Relaxed structures from a DFT study of atomic O adsorbed on 4H-SiC(0001), with one H on each top Si atom

They can include metastable forms and reference structures, such as a clean host or a free molecule. Learned potentials proposed many of the starting structures, and made any amorphous part.

A slab (C48H24OSi48), relaxed in r2SCAN+rVV10 with the first 36 atoms held:
121
Lattice="10.6518 0 0 -5.3259 9.2248 0 0 0 28" pbc="T T F"
H 0 0 5
H 5.326 0 5
H 2.663 1.537 5
H 7.989 1.537 5
H 0 3.075 5
H 5.326 3.075 5
H -2.663 4.612 5
H 2.663 4.612 5
H 0 6.15 5
H 5.326 6.15 5
H -2.663 7.687 5
H 2.663 7.687 5
C 0 0 6.098
C 5.326 0 6.098
C 2.663 1.537 6.098
C 7.989 1.537 6.098
C 0 3.075 6.098
C 5.326 3.075 6.098
C -2.663 4.612 6.098
C 2.663 4.612 6.098
C 0 6.15 6.098
C 5.326 6.15 6.098
C -2.663 7.687 6.098
C 2.663 7.687 6.098
Si 3.551 0 6.729
Si 8.877 0 6.729
Si 0.888 1.537 6.729
Si 6.213 1.537 6.729
Si -1.775 3.075 6.729
Si 3.551 3.075 6.729
Si 0.888 4.612 6.729
Si 6.213 4.612 6.729
Si -1.775 6.15 6.729
Si 3.551 6.15 6.729
Si -4.438 7.687 6.729
Si 0.888 7.687 6.729
C 3.552 0 8.612
C 0.886 1.54 8.621
C 6.218 1.539 8.615
C -1.773 3.076 8.623
C 3.552 3.075 8.617
C 0.885 4.61 8.623
C 6.219 4.612 8.615
C -1.775 6.149 8.618
C 3.547 6.146 8.614
C 0.884 7.682 8.615
C 6.212 7.686 8.612
C 3.549 9.223 8.617
Si 5.33 0 9.235
Si 2.664 1.536 9.242
Si 5.331 3.078 9.242
Si 5.323 6.146 9.235
Si -2.664 7.689 9.238
Si 2.657 7.684 9.242
Si 5.326 9.223 9.242
Si 7.992 1.538 9.251
Si -0.002 3.077 9.263
Si -2.657 4.614 9.256
Si 2.66 4.609 9.251
Si -0.005 6.145 9.256
C 5.335 0.002 11.108
C 2.668 1.533 11.121
C 7.997 1.54 11.139
C 5.335 3.081 11.121
C -2.654 4.618 11.148
C 2.656 4.606 11.139
C -0.01 6.144 11.148
C 5.318 6.143 11.108
C -2.665 7.69 11.117
C 2.652 7.682 11.121
C 5.326 9.217 11.121
C 0.002 3.07 11.167
Si 4.453 1.54 11.736
Si 7.087 6.16 11.747
Si -0.89 7.704 11.747
Si 4.428 7.675 11.736
Si 7.105 0.002 11.76
Si -0.878 1.522 11.779
Si 1.782 3.058 11.779
Si 7.108 3.081 11.772
Si -0.883 4.603 11.823
Si 4.433 4.609 11.76
Si 1.766 6.146 11.772
Si -3.55 9.223 11.756
C 4.486 1.551 13.61
C 7.031 6.205 13.622
C 4.401 7.652 13.61
C -0.902 7.775 13.622
C 1.774 0.001 13.655
C 7.114 0.011 13.654
C 9.782 1.456 13.658
C 1.836 3.018 13.658
C 7.118 3.093 13.667
C 4.421 4.606 13.654
C 1.75 6.144 13.667
C -1.01 4.823 13.77
Si 5.345 0.04 14.253
Si 2.755 1.499 14.255
Si 8.013 1.55 14.286
Si 5.33 3.081 14.264
Si 2.638 4.597 14.285
Si 7.865 4.703 14.297
Si 5.28 6.153 14.253
Si -0.018 6.301 14.297
Si -2.67 7.698 14.254
Si 2.654 7.686 14.264
Si 5.312 9.125 14.255
Si 0.26 2.623 14.531
O -0.525 3.983 14.888
H 5.323 0.042 15.743
H 2.839 1.475 15.739
H 5.29 6.173 15.743
H -2.651 7.664 15.743
H 5.29 9.04 15.739
H 8.012 1.543 15.775
H 5.309 3.057 15.753
H 2.645 4.595 15.775
H 7.791 4.733 15.778
H -0.007 6.381 15.778
H 2.686 7.692 15.753
H 0.583 2.064 15.864

A slab (C48H24OSi48), relaxed in r2SCAN+rVV10 with the first 36 atoms held:
121
Lattice="10.6518 0 0 -5.3259 9.2248 0 0 0 28" pbc="T T F"
H 0 0 5
H 5.326 0 5
H 2.663 1.537 5
H 7.989 1.537 5
H 0 3.075 5
H 5.326 3.075 5
H -2.663 4.612 5
H 2.663 4.612 5
H 0 6.15 5
H 5.326 6.15 5
H -2.663 7.687 5
H 2.663 7.687 5
C 0 0 6.098
C 5.326 0 6.098
C 2.663 1.537 6.098
C 7.989 1.537 6.098
C 0 3.075 6.098
C 5.326 3.075 6.098
C -2.663 4.612 6.098
C 2.663 4.612 6.098
C 0 6.15 6.098
C 5.326 6.15 6.098
C -2.663 7.687 6.098
C 2.663 7.687 6.098
Si 3.551 0 6.729
Si 8.877 0 6.729
Si 0.888 1.537 6.729
Si 6.213 1.537 6.729
Si -1.775 3.075 6.729
Si 3.551 3.075 6.729
Si 0.888 4.612 6.729
Si 6.213 4.612 6.729
Si -1.775 6.15 6.729
Si 3.551 6.15 6.729
Si -4.438 7.687 6.729
Si 0.888 7.687 6.729
C 3.551 0 8.617
C 8.877 0 8.617
C 0.888 1.538 8.617
C 6.214 1.537 8.617
C -1.775 3.075 8.617
C 3.551 3.075 8.616
C 0.888 4.612 8.617
C 6.214 4.612 8.617
C -1.775 6.15 8.617
C 3.551 6.15 8.616
C -4.438 7.688 8.617
C 0.888 7.687 8.617
Si 0 0 9.246
Si 5.326 -0.001 9.246
Si 2.663 1.537 9.245
Si 7.989 1.537 9.246
Si 0 3.075 9.247
Si 5.326 3.074 9.245
Si -2.662 4.612 9.246
Si 2.663 4.612 9.245
Si 0 6.149 9.247
Si 5.326 6.15 9.245
Si -2.663 7.687 9.246
Si 2.663 7.687 9.245
C 0 0.001 11.129
C 2.664 1.537 11.128
C 7.989 1.538 11.13
C 0 3.076 11.131
C 5.327 3.074 11.128
C -2.662 4.612 11.13
C 2.663 4.612 11.127
C 0 6.149 11.131
C 5.326 6.15 11.128
C -2.663 7.687 11.13
C 2.663 7.688 11.128
C 0 9.224 11.129
Si 1.776 0 11.763
Si 7.101 0 11.763
Si -0.888 1.538 11.766
Si 4.439 1.537 11.762
Si 1.776 3.075 11.763
Si 7.102 3.075 11.764
Si -0.886 4.612 11.769
Si 4.438 4.612 11.759
Si -3.55 6.15 11.764
Si 1.776 6.15 11.763
Si -0.888 7.686 11.766
Si 4.439 7.688 11.762
C 1.776 0 13.654
C 7.102 0 13.654
C -0.888 1.538 13.659
C 4.439 1.538 13.656
C 1.776 3.075 13.653
C 7.104 3.08 13.656
C -0.889 4.612 13.663
C 4.438 4.612 13.651
C -3.548 6.146 13.656
C 1.776 6.15 13.652
C -0.888 7.687 13.659
C 4.439 7.688 13.656
Si 0.002 0.001 14.273
Si 5.327 -0.001 14.273
Si 2.663 1.538 14.27
Si 7.989 1.537 14.275
Si 0.003 3.074 14.28
Si 5.327 3.076 14.262
Si -2.656 4.613 14.27
Si 2.662 4.612 14.269
Si 5.327 6.149 14.262
Si 0.003 6.151 14.281
Si -2.663 7.688 14.275
Si 2.663 7.687 14.27
H 5.33 0.004 15.763
H 2.663 1.538 15.761
H 7.98 1.52 15.764
H 0.029 3.062 15.767
H 5.325 3.084 15.757
H 2.667 4.612 15.76
H 5.325 6.141 15.756
H 0.029 6.162 15.767
H -2.672 7.705 15.764
H 2.663 7.686 15.761
H -5.322 9.221 15.763
O -2.539 4.614 15.911
H 7.313 4.622 16.442
